Relaxed point defects in Ti8C2N (C2/m)

Each is one defect in a periodic cell, named by the atoms that it adds and removes. Nearby atoms may have rearranged, and its site needn't be the most stable one. Unless it was free, the lattice is the bulk crystal's, which may come from another functional.

Cu in place of one Ti atom (C12CuN6Ti47), relaxed in r2SCAN:
66
Lattice="9.5002 0 0.0091 -4.6342 -3.5409 -9.074 0.1159 7.0819 -9.0695" pbc="T T T"
C 1.308 3.536 -16.991
Ti -0.767 3.562 -17.017
Ti 3.342 3.511 -16.934
Ti -2.942 3.593 -14.837
C -0.899 3.55 -14.766
Ti -0.825 1.476 -14.685
Ti 3.943 2.08 -14.683
Ti 1.221 3.538 -14.716
N 0.176 0.003 -13.602
N 4.925 3.538 -13.611
C -3.518 0 -12.474
Ti 3.88 0.012 -12.475
Ti 1.152 1.466 -12.505
Ti 5.928 2.08 -12.534
Ti -0.874 3.55 -12.48
Ti 5.904 5.004 -12.532
Ti 1.166 5.624 -12.503
Ti -1.481 -0.013 -12.414
C 1.235 3.544 -12.449
Ti 3.273 3.531 -12.405
Ti 6.523 3.568 -10.257
Ti 3.882 -2.078 -10.153
Ti -0.78 -1.456 -10.201
Ti 1.789 0.036 -10.241
C 3.828 -0.001 -10.199
Ti 5.919 -0.018 -10.23
C -0.943 3.549 -10.21
Ti 1.159 3.546 -10.192
Ti -0.866 5.613 -10.168
Ti -0.899 1.467 -10.122
Ti 3.898 2.084 -10.15
Ti 3.868 5.019 -10.122
N 0.116 0.012 -9.059
N 4.88 3.524 -9.057
N 4.878 -3.484 -9.04
Cu 5.816 -2.027 -7.954
Ti 1.125 -1.464 -7.985
C 5.886 -0.05 -7.954
Ti 1.073 1.471 -7.96
Ti 5.902 2.035 -7.987
Ti 5.851 4.993 -7.975
Ti 1.089 5.655 -7.992
Ti -1.567 -0.213 -7.906
Ti 3.804 0.029 -7.933
Ti 3.216 3.508 -7.871
Ti -0.929 3.58 -7.939
C 1.179 3.565 -7.92
Ti 1.729 0.022 -5.714
C 3.768 0 -5.691
Ti 1.103 3.549 -5.665
C 8.499 3.529 -5.668
Ti 6.463 3.574 -5.717
Ti 3.796 -2.075 -5.594
Ti -0.877 -1.462 -5.604
Ti 5.854 -0.025 -5.64
Ti -0.949 1.452 -5.65
Ti 3.841 2.079 -5.611
N 0.067 0.019 -4.532
Ti 3.761 -0.003 -3.393
C 5.864 -0.003 -3.388
Ti 1.041 1.463 -3.419
Ti 5.817 2.078 -3.449
Ti 7.899 -0.019 -3.345
C 3.704 0.019 -1.132
Ti 5.817 -0.018 -1.132
Ti 1.665 0.082 -1.148

Cu in place of one C atom (C11CuN6Ti48), relaxed in r2SCAN:
66
Lattice="9.5002 0 0.0091 -4.6342 -3.5409 -9.074 0.1159 7.0819 -9.0695" pbc="T T T"
Ti -0.824 3.549 -17.15
C 1.282 3.547 -17.035
Ti 3.36 3.555 -16.986
Ti -2.926 3.561 -14.852
Ti 1.583 3.555 -14.88
Ti -0.86 1.27 -14.807
Ti 3.983 2.097 -14.702
Cu -0.589 3.531 -14.19
N 4.976 3.542 -13.604
Ti 1.083 1.506 -12.563
Ti 1.091 5.58 -12.573
C -3.524 0.009 -12.467
Ti 3.878 0.015 -12.471
Ti 5.963 2.094 -12.506
C 1.137 3.543 -12.509
Ti 3.25 3.542 -12.46
Ti 5.954 4.995 -12.506
Ti -1.494 -0.001 -12.424
Ti -0.994 3.555 -11.995
Ti 1.767 0.032 -10.282
Ti 3.88 -2.059 -10.172
Ti -0.875 -1.467 -10.191
C 3.803 0.011 -10.219
Ti 5.91 0.018 -10.203
Ti 3.867 2.085 -10.19
Ti 6.489 3.546 -10.187
Ti 3.863 4.998 -10.189
Ti -0.886 1.447 -10.12
Ti 1.18 3.532 -10.148
Ti -0.87 5.639 -10.112
C -0.946 3.545 -9.985
N 0.118 -0.008 -9.089
N 4.835 3.545 -9.071
Ti -3.612 -2.069 -8.024
Ti 1.097 -1.462 -8.01
Ti 3.816 0.001 -7.953
Ti 1.088 1.454 -7.97
Ti 5.815 2.074 -7.959
Ti 5.807 5.019 -7.965
Ti 1.142 5.619 -7.991
Ti -1.552 0.032 -7.913
C 5.907 0.009 -7.939
Ti -0.927 3.548 -7.873
C 1.164 3.533 -7.897
Ti 3.193 3.485 -7.905
Ti -0.961 -1.275 -5.74
Ti 1.726 -0.009 -5.737
C 3.758 -0.027 -5.679
Ti 5.871 0.017 -5.678
Ti 1.121 3.519 -5.661
Ti 6.47 3.549 -5.715
Ti 3.871 -2.09 -5.639
Ti -0.964 1.5 -5.624
Ti 3.791 2.036 -5.624
C 8.503 3.569 -5.638
N 0.048 0.018 -4.561
N 4.791 3.526 -4.549
Ti 1.037 1.463 -3.463
Ti 5.787 2.081 -3.452
Ti 3.77 -0.013 -3.414
C 5.869 -0.005 -3.405
Ti 7.898 -0.004 -3.345
Ti 1.652 -0.018 -1.238
C 3.694 -0.004 -1.189
Ti 5.808 -0.005 -1.141
N 0.035 0.014 -0.022

Cu in place of one N atom (C12CuN5Ti48), relaxed in r2SCAN:
66
Lattice="9.5002 0 0.0091 -4.6342 -3.5409 -9.074 0.1159 7.0819 -9.0695" pbc="T T T"
Ti -0.897 3.445 -17.016
C 1.092 3.534 -17.025
Ti 3.014 3.46 -17.02
Cu 5.169 3.845 -17.026
Ti 3.944 2.076 -14.802
Ti -2.916 3.537 -14.824
Ti -0.842 1.439 -14.723
C -0.901 3.535 -14.74
Ti 1.191 3.531 -14.726
N 4.913 3.541 -13.655
Ti 5.894 2.075 -12.562
C -3.517 -0.002 -12.484
Ti 3.878 -0.006 -12.485
Ti 1.168 1.456 -12.539
Ti -0.889 3.533 -12.481
C 1.222 3.537 -12.488
Ti 3.259 3.543 -12.481
Ti 5.902 5.002 -12.55
Ti 1.136 5.615 -12.478
Ti -1.486 0.022 -12.441
Ti 1.796 -0.063 -10.262
Ti 6.514 3.511 -10.27
Ti -0.918 -1.442 -10.155
C 3.837 -0.026 -10.209
Ti 5.941 0.08 -10.246
Ti -0.817 1.466 -10.219
Ti 3.862 2.063 -10.203
C -0.94 3.538 -10.23
Ti 1.176 3.498 -10.246
Ti 3.81 4.988 -10.183
Ti 3.905 -2.06 -10.134
Ti -0.893 5.569 -10.127
N 0.128 0.001 -9.108
N 4.822 3.559 -9.13
Ti -2.919 -1.64 -7.988
Ti 0.979 -1.475 -7.96
Ti 1.149 1.38 -7.993
Ti 5.791 2.181 -7.978
Ti -0.928 3.465 -7.956
Ti 5.769 4.986 -7.998
Ti 1.359 5.351 -8
Ti 3.872 -0.011 -7.942
C 5.928 0.193 -7.919
Ti -1.466 0.356 -7.882
C 1.17 3.388 -7.936
Ti 3.215 3.395 -7.89
Ti 3.834 -2.103 -5.718
Ti 1.719 -0.043 -5.719
C 3.773 -0.042 -5.698
Ti 1.118 3.498 -5.653
Ti 6.469 3.53 -5.739
C 8.517 3.558 -5.682
Ti -0.96 -1.452 -5.622
Ti 5.883 0.059 -5.628
Ti -0.895 1.481 -5.565
Ti 3.819 2.049 -5.6
N 0.063 -0.017 -4.516
N 4.808 3.545 -4.546
Ti 5.783 2.077 -3.454
Ti 3.74 -0.031 -3.428
C 5.854 -0.002 -3.386
Ti 1.047 1.456 -3.42
Ti 7.897 0.006 -3.301
Ti 1.636 0.001 -1.153
C 3.644 0.004 -1.174
Ti 5.732 -0.011 -1.174

Ca in place of one Ti atom (C12CaN6Ti47), relaxed in r2SCAN:
66
Lattice="9.5002 0 0.0091 -4.6342 -3.5409 -9.074 0.1159 7.0819 -9.0695" pbc="T T T"
Ti -0.727 3.418 -17.024
C 1.309 3.551 -17.001
Ti 3.326 3.555 -16.967
C -0.901 3.546 -14.792
Ti -0.715 1.447 -14.721
Ti 3.897 2.075 -14.672
Ti -2.916 3.262 -14.701
Ti 1.232 3.55 -14.727
N 0.183 0.003 -13.587
N 4.903 3.536 -13.587
Ti 5.958 5.019 -12.566
C -3.525 0 -12.452
Ti 3.876 -0.03 -12.452
Ti 1.208 1.466 -12.515
Ti 5.833 2.08 -12.462
Ti -0.871 3.492 -12.488
C 1.222 3.537 -12.467
Ti 1.121 5.611 -12.542
Ti -1.491 0.112 -12.431
Ti 3.257 3.616 -12.403
Ti 6.521 3.453 -10.253
Ti 3.907 -2.116 -10.188
Ti -0.875 -1.456 -10.157
Ti 1.799 -0.071 -10.235
C 3.839 -0.028 -10.177
Ti 5.922 0.103 -10.213
Ti -0.802 1.458 -10.186
C -0.942 3.519 -10.225
Ti 1.161 3.572 -10.216
Ti 3.928 5.006 -10.184
Ti 8.544 5.579 -10.199
Ti 3.838 2.08 -10.135
N 0.132 0.004 -9.067
N 4.852 3.572 -9.086
N 0.07 6.996 -9.129
Ti 1.064 -1.458 -7.96
Ti 1.149 1.466 -7.989
Ti 5.906 5.013 -8.001
Ti 1.009 5.57 -7.995
Ca -3.419 -2.088 -7.89
Ti 3.824 0.065 -7.924
Ti -1.536 0.225 -7.9
C 5.912 0.204 -7.931
Ti 5.792 2.198 -7.923
Ti -0.94 3.492 -7.938
C 1.163 3.525 -7.928
Ti 3.198 3.637 -7.881
Ti 1.73 -0.034 -5.717
C 3.771 -0.008 -5.689
Ti 6.483 3.473 -5.689
C 8.514 3.537 -5.655
Ti 3.804 -2.093 -5.591
Ti -0.936 -1.471 -5.611
Ti 5.861 0.127 -5.622
Ti -0.871 1.469 -5.625
Ti 3.784 2.086 -5.579
Ti 1.109 3.583 -5.647
N 0.071 0.012 -4.539
Ti 3.76 -0.02 -3.405
C 5.861 0.009 -3.384
Ti 7.901 0.082 -3.357
Ti 1.086 1.465 -3.413
Ti 5.747 2.092 -3.402
Ti 1.625 -0.19 -1.224
C 3.664 0.016 -1.121
Ti 5.798 0.028 -1.146

Ca in place of one C atom (C11CaN6Ti48, net moment 0.8 μB), relaxed in r2SCAN:
66
Lattice="9.5002 0 0.0091 -4.6342 -3.5409 -9.074 0.1159 7.0819 -9.0695" pbc="T T T"
Ti -0.889 3.538 -17.4
Ti 3.347 3.542 -16.95
C 1.207 3.542 -16.949
Ti -3.151 3.548 -14.89
Ti -0.95 1.205 -14.682
Ti 3.968 2.074 -14.662
Ca -0.546 3.546 -14.738
Ti 1.762 3.534 -14.739
N 4.921 3.539 -13.54
Ti 1.095 5.586 -12.571
Ti 1.095 1.482 -12.537
Ti 6.002 2.089 -12.523
C 1.112 3.534 -12.544
Ti 6.007 4.994 -12.537
C -3.526 0.012 -12.447
Ti -1.489 -0.043 -12.391
Ti 3.875 0.006 -12.449
Ti 3.254 3.533 -12.4
Ti -0.98 3.542 -12.097
Ti 1.769 0.014 -10.26
Ti -0.874 -1.456 -10.205
C 3.808 0.004 -10.198
Ti 5.909 0.019 -10.19
Ti 1.18 3.529 -10.164
Ti 6.498 3.557 -10.197
Ti 3.874 4.983 -10.201
Ti 3.87 -2.065 -10.133
Ti -0.883 1.456 -10.113
Ti 3.867 2.073 -10.148
C -0.941 3.546 -10.053
Ti -0.873 5.632 -10.104
N 0.114 -0.017 -9.077
N 4.841 3.548 -9.064
Ti -3.588 -2.079 -8.027
Ti 1.046 -1.491 -7.976
Ti 1.096 1.455 -7.976
Ti 5.835 2.076 -7.966
Ti 1.164 5.62 -8.002
Ti -1.539 0.006 -7.885
Ti 3.818 -0.004 -7.942
C 5.919 0.005 -7.928
C 1.174 3.534 -7.903
Ti 3.209 3.514 -7.873
Ti -0.927 3.552 -7.899
Ti 5.771 5.037 -7.949
Ti 1.712 0 -5.736
C 3.751 -0.018 -5.685
Ti 5.866 0.026 -5.664
Ti 6.458 3.554 -5.717
Ti 3.85 -2.077 -5.599
Ti -1.057 -1.196 -5.623
Ti -0.973 1.508 -5.615
Ti 3.788 2.037 -5.616
Ti 1.112 3.511 -5.648
C 8.496 3.56 -5.642
N 0.062 0.053 -4.527
N 4.808 3.493 -4.513
Ti 1.037 1.476 -3.455
Ti 3.778 -0.009 -3.433
C 5.881 -0.007 -3.404
Ti 5.803 2.077 -3.441
Ti 7.915 0.045 -3.304
Ti 1.632 -0.023 -1.267
C 3.7 -0.008 -1.292
Ti 5.823 -0.011 -1.162
N 0.028 0.009 -0.012

Ca in place of one N atom (C12CaN5Ti48), relaxed in r2SCAN:
66
Lattice="9.5002 0 0.0091 -4.6342 -3.5409 -9.074 0.1159 7.0819 -9.0695" pbc="T T T"
Ti 3.399 2.775 -16.992
Ti -0.765 3.48 -17.019
C 1.416 3.542 -17.025
C -0.855 3.513 -14.757
Ti 1.272 3.497 -14.757
Ti -2.895 3.596 -14.794
Ti -0.83 1.446 -14.673
Ti 4.004 2.035 -14.656
N 4.975 3.489 -13.573
C -3.482 -0.038 -12.474
Ti 3.908 0.042 -12.502
Ti 1.151 1.435 -12.521
Ti 5.993 2.042 -12.521
Ti -0.83 3.544 -12.497
C 1.267 3.51 -12.468
Ti 5.885 4.969 -12.471
Ti 1.223 5.585 -12.502
Ti -1.451 -0.099 -12.422
Ti 3.295 3.384 -12.39
Ti 3.815 -2.054 -10.631
Ti 1.766 0.042 -10.26
Ti -0.771 5.586 -10.251
Ti -0.877 -1.475 -10.177
Ti 5.913 -0.051 -10.199
C 3.807 -0.046 -10.179
Ti -0.902 1.473 -10.19
Ti 3.975 2.08 -10.189
C -0.886 3.534 -10.242
Ti 1.207 3.465 -10.219
Ti 6.578 3.682 -10.231
Ti 3.844 5.001 -10.154
N 0.071 0.014 -9.103
N 4.895 3.56 -9.099
Ca 3.458 -1.874 -8.078
Ti -3.257 -2.05 -7.99
Ti 0.842 -1.482 -7.967
Ti 1.06 1.443 -7.998
Ti 5.906 2.109 -8.026
Ti 1.27 5.54 -7.99
C 5.896 0.003 -7.935
Ti -1.568 0.078 -7.895
Ti 3.843 0.525 -7.922
Ti 3.256 3.391 -7.883
Ti -0.88 3.543 -7.95
C 1.219 3.497 -7.932
Ti 5.721 4.99 -7.937
Ti -0.882 -1.488 -5.676
Ti 5.859 -0.063 -5.686
Ti 1.729 0.023 -5.749
C 3.763 -0.038 -5.726
Ti 1.146 3.483 -5.654
C 8.542 3.509 -5.665
Ti 6.499 3.621 -5.747
Ti -0.932 1.451 -5.584
Ti 3.878 2.074 -5.591
Ti 3.802 -2.103 -5.387
N 0.107 -0.066 -4.565
N 4.855 3.529 -4.536
Ti 1.048 1.422 -3.451
Ti 5.863 2.033 -3.476
Ti 7.906 -0.223 -3.428
Ti 3.776 0.011 -3.398
C 5.87 -0.036 -3.401
C 3.68 -0.013 -1.151
Ti 1.643 0.082 -1.178
Ti 5.809 -0.031 -1.126

Nb in place of one Ti atom (C12N6NbTi47), relaxed in r2SCAN:
66
Lattice="9.5002 0 0.0091 -4.6342 -3.5409 -9.074 0.1159 7.0819 -9.0695" pbc="T T T"
Nb -0.838 3.541 -17.01
C 1.308 3.541 -16.992
Ti 3.326 3.541 -16.946
Ti -2.924 3.54 -14.79
Ti -0.811 1.461 -14.683
Ti 3.934 2.076 -14.684
C -0.882 3.541 -14.723
Ti 1.222 3.541 -14.716
N 4.919 3.541 -13.598
C -3.523 0.002 -12.465
Ti 3.876 0 -12.47
Ti 1.159 1.461 -12.516
Ti 5.906 2.077 -12.511
Ti -0.876 3.539 -12.473
C 1.228 3.54 -12.457
Ti 5.909 5.004 -12.512
Ti 1.16 5.619 -12.518
Ti -1.488 0.002 -12.419
Ti 3.262 3.537 -12.412
Ti 1.778 0.003 -10.256
Ti 6.527 3.538 -10.252
Ti 3.875 -2.077 -10.153
Ti -0.864 -1.46 -10.167
C 3.812 0 -10.208
Ti 5.913 0.001 -10.197
Ti -0.87 1.462 -10.151
C -0.938 3.541 -10.211
Ti 1.162 3.541 -10.202
Ti 3.886 5.001 -10.161
Ti -0.875 5.618 -10.157
Ti 3.88 2.078 -10.147
N 0.12 0.001 -9.07
N 4.87 3.54 -9.065
Ti 5.847 -2.083 -7.978
Ti 1.106 -1.461 -7.986
Ti 1.106 1.468 -7.982
Ti 5.856 2.073 -7.978
Ti 5.856 5.003 -7.981
Ti 1.097 5.624 -7.983
Ti -1.539 -0.028 -7.883
Ti 3.82 0.002 -7.936
C 5.925 -0.005 -7.922
Ti -0.93 3.539 -7.94
C 1.174 3.547 -7.925
Ti 3.211 3.569 -7.879
Ti 1.717 0.002 -5.719
C 3.752 0.001 -5.676
Ti 5.853 0 -5.657
Ti 1.103 3.542 -5.662
Ti 6.467 3.54 -5.714
C 8.502 3.54 -5.671
Ti 3.818 -2.076 -5.614
Ti -0.927 -1.461 -5.613
Ti -0.928 1.463 -5.625
Ti 3.822 2.078 -5.621
N 0.058 0.004 -4.534
N 4.807 3.537 -4.529
Ti 3.762 0.001 -3.402
C 5.864 -0.001 -3.392
Ti 1.043 1.466 -3.448
Ti 5.794 2.078 -3.444
Ti 7.898 0.002 -3.341
Ti 1.655 0 -1.188
C 3.698 0 -1.169
Ti 5.804 0 -1.14
N 9.495 0 0.006

Nb in place of one C atom (C11N6NbTi48, net moment 1.7 μB), relaxed in r2SCAN:
66
Lattice="9.5002 0 0.0091 -4.6342 -3.5409 -9.074 0.1159 7.0819 -9.0695" pbc="T T T"
Ti -0.768 3.556 -17.166
C 1.35 3.548 -17.121
Ti 3.404 3.546 -16.977
Ti 1.609 3.549 -14.948
Ti -3.099 3.584 -14.898
Ti -0.866 1.263 -14.816
Ti 3.952 2.08 -14.676
Nb -0.591 3.553 -14.274
N 4.895 3.539 -13.558
Ti 1.071 1.498 -12.56
C 1.07 3.54 -12.568
Ti 1.09 5.585 -12.578
C -3.516 0.012 -12.46
Ti 3.877 0.008 -12.461
Ti 5.978 2.093 -12.535
Ti 5.949 4.984 -12.528
Ti -1.488 -0.041 -12.405
Ti 3.201 3.532 -12.43
Ti -1.029 3.547 -11.962
Ti 1.771 0.055 -10.28
Ti 3.896 -2.055 -10.163
Ti -0.863 -1.466 -10.172
C 3.808 0.013 -10.217
Ti 5.91 0.03 -10.198
Ti 3.872 2.084 -10.18
Ti 6.476 3.556 -10.184
Ti 3.849 4.994 -10.165
Ti -0.89 1.453 -10.107
Ti 1.172 3.523 -10.138
Ti -0.848 5.633 -10.103
C -0.957 3.547 -9.963
N 0.127 -0.008 -9.085
N 4.831 3.544 -9.063
Ti -3.583 -2.052 -8.034
Ti 1.127 -1.462 -8.028
Ti 3.815 0.007 -7.955
Ti 1.081 1.449 -7.964
Ti 5.819 2.079 -7.956
Ti 5.813 5.023 -7.971
Ti 1.182 5.606 -7.993
C 5.912 0.015 -7.93
Ti -1.55 0.075 -7.917
Ti 3.195 3.424 -7.898
Ti -0.928 3.55 -7.861
C 1.169 3.53 -7.884
Ti -0.938 -1.256 -5.787
Ti 1.728 0.042 -5.73
C 3.758 -0.016 -5.68
Ti 5.852 0.017 -5.677
Ti 1.103 3.501 -5.65
Ti 6.47 3.531 -5.707
Ti 3.829 -2.07 -5.61
Ti -0.953 1.496 -5.601
Ti 3.817 2.044 -5.611
C 8.502 3.562 -5.631
N 0.056 0.028 -4.547
N 4.799 3.515 -4.53
Ti 3.77 0.002 -3.412
C 5.879 -0.015 -3.409
Ti 1.033 1.465 -3.444
Ti 5.802 2.074 -3.442
Ti 7.908 -0.013 -3.332
Ti 1.67 -0.017 -1.244
C 3.711 -0.008 -1.196
Ti 5.821 -0.024 -1.161
N 0.065 0.014 -0.017

Nb in place of one N atom (C12N5NbTi48), relaxed in r2SCAN:
66
Lattice="9.5002 0 0.0091 -4.6342 -3.5409 -9.074 0.1159 7.0819 -9.0695" pbc="T T T"
Ti -0.757 3.234 -17.106
Ti 3.201 3.392 -17.022
C 1.242 3.487 -17.033
C -0.958 3.587 -14.871
Ti 3.907 2.061 -14.753
Ti -3 3.483 -14.834
Ti -0.855 1.451 -14.686
Ti 1.178 3.484 -14.746
N 4.873 3.53 -13.63
Ti 1.117 1.452 -12.578
C -3.538 -0.015 -12.46
Ti 3.854 0.014 -12.493
Ti 5.882 2.051 -12.541
Ti -0.91 3.537 -12.504
C 1.198 3.53 -12.495
Ti 5.864 4.972 -12.546
Ti 1.182 5.598 -12.494
Ti -1.502 -0.051 -12.421
Ti 3.231 3.466 -12.449
Ti 3.631 -2.037 -10.256
Ti 1.742 0.069 -10.305
Ti 6.517 3.514 -10.272
C 3.771 0.001 -10.243
Ti 5.895 -0.026 -10.199
Ti -0.856 1.473 -10.223
Ti 3.864 2.059 -10.183
C -0.948 3.542 -10.245
Ti 1.157 3.513 -10.246
Ti 3.871 4.949 -10.206
Ti -0.863 5.597 -10.171
Ti -0.887 -1.486 -10.115
N 0.132 0.027 -9.093
N 4.853 3.491 -9.099
Nb 5.168 -2.316 -8.163
Ti 1.015 -1.498 -7.987
Ti 1.151 1.459 -8.023
Ti 5.77 2.008 -8.018
Ti -0.943 3.475 -7.968
Ti 5.821 4.923 -8.006
Ti 1.127 5.525 -8.009
C 5.935 -0.132 -7.913
Ti 3.761 0.043 -7.946
Ti -1.445 0.393 -7.886
C 1.163 3.515 -7.947
Ti 3.206 3.518 -7.894
Ti -2.213 -1.784 -7.55
Ti 6.445 3.481 -5.757
C 3.723 -0.022 -5.685
Ti 5.827 -0.008 -5.654
Ti 1.7 0.062 -5.718
Ti 1.093 3.52 -5.66
C 8.49 3.54 -5.681
Ti 3.709 -2.097 -5.632
Ti 3.809 2.061 -5.625
Ti -0.808 -1.446 -5.503
Ti -0.93 1.484 -5.545
N 4.787 3.516 -4.557
N 0.089 0.03 -4.484
Ti 5.78 2.055 -3.463
Ti 3.73 -0.005 -3.412
C 5.842 -0.032 -3.413
Ti 1.009 1.45 -3.358
Ti 7.877 -0.059 -3.33
Ti 5.757 -0.095 -1.188
C 3.673 -0.033 -1.178
Ti 1.638 -0.029 -1.14

Ag in place of one Ti atom (AgC12N6Ti47), relaxed in r2SCAN:
66
Lattice="9.5002 0 0.0091 -4.6342 -3.5409 -9.074 0.1159 7.0819 -9.0695" pbc="T T T"
Ti -0.766 3.507 -17.013
C 1.302 3.544 -16.997
Ti 3.331 3.536 -16.946
Ti -2.931 3.464 -14.789
C -0.891 3.534 -14.763
Ti -0.788 1.46 -14.693
Ti 3.917 2.076 -14.679
Ti 1.22 3.55 -14.724
N 0.171 -0.001 -13.594
N 4.919 3.536 -13.604
C -3.527 -0.009 -12.475
Ti 3.873 -0.011 -12.469
Ti 1.177 1.462 -12.51
Ti 5.887 2.071 -12.508
Ti -0.88 3.518 -12.489
C 1.229 3.539 -12.461
Ti 5.923 5.005 -12.53
Ti 1.135 5.617 -12.517
Ti -1.49 0.019 -12.414
Ti 3.265 3.571 -12.41
Ti 6.514 3.504 -10.257
Ti 3.906 -2.102 -10.17
Ti -0.85 -1.464 -10.151
Ti 1.791 -0.032 -10.242
C 3.832 -0.021 -10.192
Ti 5.923 0.019 -10.24
Ti -0.853 1.455 -10.164
C -0.948 3.521 -10.219
Ti 1.154 3.556 -10.206
Ti -0.936 5.575 -10.21
Ti 3.861 2.077 -10.14
Ti 3.88 5.009 -10.146
N 0.126 0.012 -9.062
N 4.861 3.539 -9.068
N 9.565 7.027 -9.102
Ti 1.103 -1.458 -7.974
C 5.879 0.106 -7.98
Ti 1.12 1.476 -7.981
Ti 5.868 2.119 -7.951
Ti 5.873 5.003 -7.989
Ti 1.046 5.635 -7.993
Ag -3.452 -2.03 -7.868
Ti -1.544 0.012 -7.898
Ti 3.81 0.02 -7.93
Ti -0.939 3.53 -7.94
C 1.166 3.558 -7.928
Ti 3.203 3.585 -7.872
Ti 1.724 -0.025 -5.718
C 3.767 -0.006 -5.692
Ti 6.464 3.534 -5.705
C 8.5 3.531 -5.665
Ti 1.1 3.569 -5.664
Ti 3.827 -2.082 -5.61
Ti -0.941 -1.469 -5.626
Ti 5.855 0.042 -5.617
Ti -0.921 1.457 -5.635
Ti 3.808 2.077 -5.603
N 0.056 -0.001 -4.545
Ti 3.748 -0.015 -3.394
C 5.85 -0.001 -3.383
Ti 7.888 0.028 -3.356
Ti 1.053 1.453 -3.426
Ti 5.778 2.081 -3.433
Ti 1.64 -0.015 -1.175
C 3.684 0.007 -1.127
Ti 5.797 0.009 -1.137

Ag in place of one C atom (AgC11N6Ti48), relaxed in r2SCAN:
66
Lattice="9.5002 0 0.0091 -4.6342 -3.5409 -9.074 0.1159 7.0819 -9.0695" pbc="T T T"
Ti -0.816 3.575 -17.149
C 1.281 3.545 -16.982
Ti 3.35 3.631 -16.925
Ti 6.092 4.088 -15.034
Ti 3.835 2.107 -14.681
Ti 1.279 3.531 -14.736
Ag -1.59 2.841 -14.279
N 4.806 3.584 -13.616
Ti 1.154 1.493 -12.552
Ti 5.89 2.14 -12.575
Ti 3.92 0.022 -12.465
C -3.469 0.063 -12.491
Ti -1.431 0.11 -12.487
Ti 5.879 5.015 -12.52
Ti 1.192 5.634 -12.525
Ti 3.232 3.528 -12.355
C 1.203 3.557 -12.427
Ti -0.825 3.693 -12.107
Ti 6.527 3.538 -10.27
Ti 3.879 -2.056 -10.188
Ti -0.863 -1.437 -10.199
Ti 1.789 0.048 -10.25
C 3.829 0.01 -10.226
Ti 5.948 0.043 -10.228
Ti 3.932 2.081 -10.186
Ti -0.859 1.468 -10.135
C -0.918 3.553 -10.051
Ti 1.209 3.555 -10.122
Ti 3.899 5.021 -10.117
Ti 8.613 5.646 -10.068
N 0.112 -0.002 -9.072
N 4.912 3.547 -9.094
Ti -3.646 -2.022 -8.185
Ti 1.071 -1.467 -7.976
Ti 3.828 0.025 -7.953
C 5.923 0.049 -7.955
Ti 1.081 1.471 -7.985
Ti 5.891 2.094 -7.967
Ti 5.989 5.015 -8.034
Ti -1.539 -0.071 -7.852
Ti 3.243 3.372 -7.937
Ti -0.885 3.548 -7.896
C 1.218 3.575 -7.879
Ti 1.16 5.672 -7.946
Ti 4.28 4.622 -5.986
C 3.75 0.006 -5.67
Ti 5.859 -0.049 -5.666
Ti 1.713 0.076 -5.748
Ti 6.61 3.393 -5.692
Ti 1.169 3.533 -5.667
C 8.598 3.55 -5.654
Ti -0.909 -1.451 -5.584
Ti -0.888 1.451 -5.628
Ti 3.847 2.013 -5.599
Ti 3.576 -2.028 -5.519
N 0.08 0.004 -4.53
N 4.92 3.45 -4.524
Ti 1.086 1.501 -3.475
Ti 3.763 0.014 -3.375
C 5.878 -0.012 -3.388
Ti 5.848 2.056 -3.394
Ti 7.922 -0.039 -3.335
Ti 1.657 -0.029 -1.225
C 3.701 0.023 -1.168
Ti 5.819 0.02 -1.126
N 0.004 -0.005 -0.027

Ag in place of one N atom (AgC12N5Ti48, net moment 1.2 μB), relaxed in r2SCAN:
66
Lattice="9.5002 0 0.0091 -4.6342 -3.5409 -9.074 0.1159 7.0819 -9.0695" pbc="T T T"
Ti 3.248 3.051 -17.016
Ti -0.711 3.276 -17.05
C 1.311 3.487 -17.021
C -0.93 3.548 -14.824
Ti -2.979 3.569 -14.849
Ti -0.87 1.441 -14.672
Ti 3.918 2.047 -14.69
Ti 1.205 3.44 -14.727
N 4.879 3.534 -13.64
Ti 5.924 2.051 -12.556
C -3.52 -0.026 -12.455
Ti 3.872 0.02 -12.487
Ti 1.104 1.445 -12.546
Ti -0.896 3.542 -12.511
C 1.21 3.525 -12.483
Ti 5.831 4.972 -12.537
Ti 1.194 5.599 -12.495
Ti -1.489 -0.097 -12.425
Ti 3.246 3.42 -12.423
Ti 3.601 -2.02 -10.306
Ti 1.776 0.121 -10.288
Ti 6.521 3.608 -10.263
Ti -0.795 -1.451 -10.167
Ti 5.91 -0.069 -10.183
C 3.81 -0.003 -10.215
Ti -0.87 1.478 -10.218
Ti 3.906 2.074 -10.197
C -0.942 3.533 -10.246
Ti 1.164 3.499 -10.238
Ti 3.819 4.978 -10.173
Ti -0.847 5.578 -10.241
N 0.155 0.035 -9.096
N 4.841 3.506 -9.111
Ag 4.754 -2.232 -7.964
Ti 1.086 -1.517 -7.999
Ti 1.117 1.461 -8
Ti 5.818 2.05 -8.018
Ti -0.927 3.521 -7.96
Ti 5.727 4.914 -7.97
Ti 1.186 5.563 -8.015
Ti -2.383 -1.842 -7.9
C 5.977 -0.016 -7.923
Ti 3.764 0.169 -7.949
Ti -1.45 0.288 -7.878
Ti 3.199 3.443 -7.891
C 1.165 3.531 -7.941
Ti 6.461 3.571 -5.752
Ti 5.846 -0.06 -5.68
C 3.739 -0.018 -5.688
Ti 1.704 0.105 -5.719
Ti 1.102 3.502 -5.659
C 8.505 3.527 -5.672
Ti 3.627 -2.089 -5.566
Ti -0.849 -1.466 -5.635
Ti 3.849 2.064 -5.628
Ti -0.935 1.477 -5.541
N 0.079 -0.019 -4.516
N 4.809 3.513 -4.548
Ti 5.825 2.044 -3.467
Ti 7.873 -0.144 -3.371
Ti 3.731 0.012 -3.404
C 5.837 -0.033 -3.415
Ti 0.985 1.436 -3.371
Ti 5.766 -0.122 -1.173
C 3.647 0 -1.145
Ti 1.611 0.106 -1.105
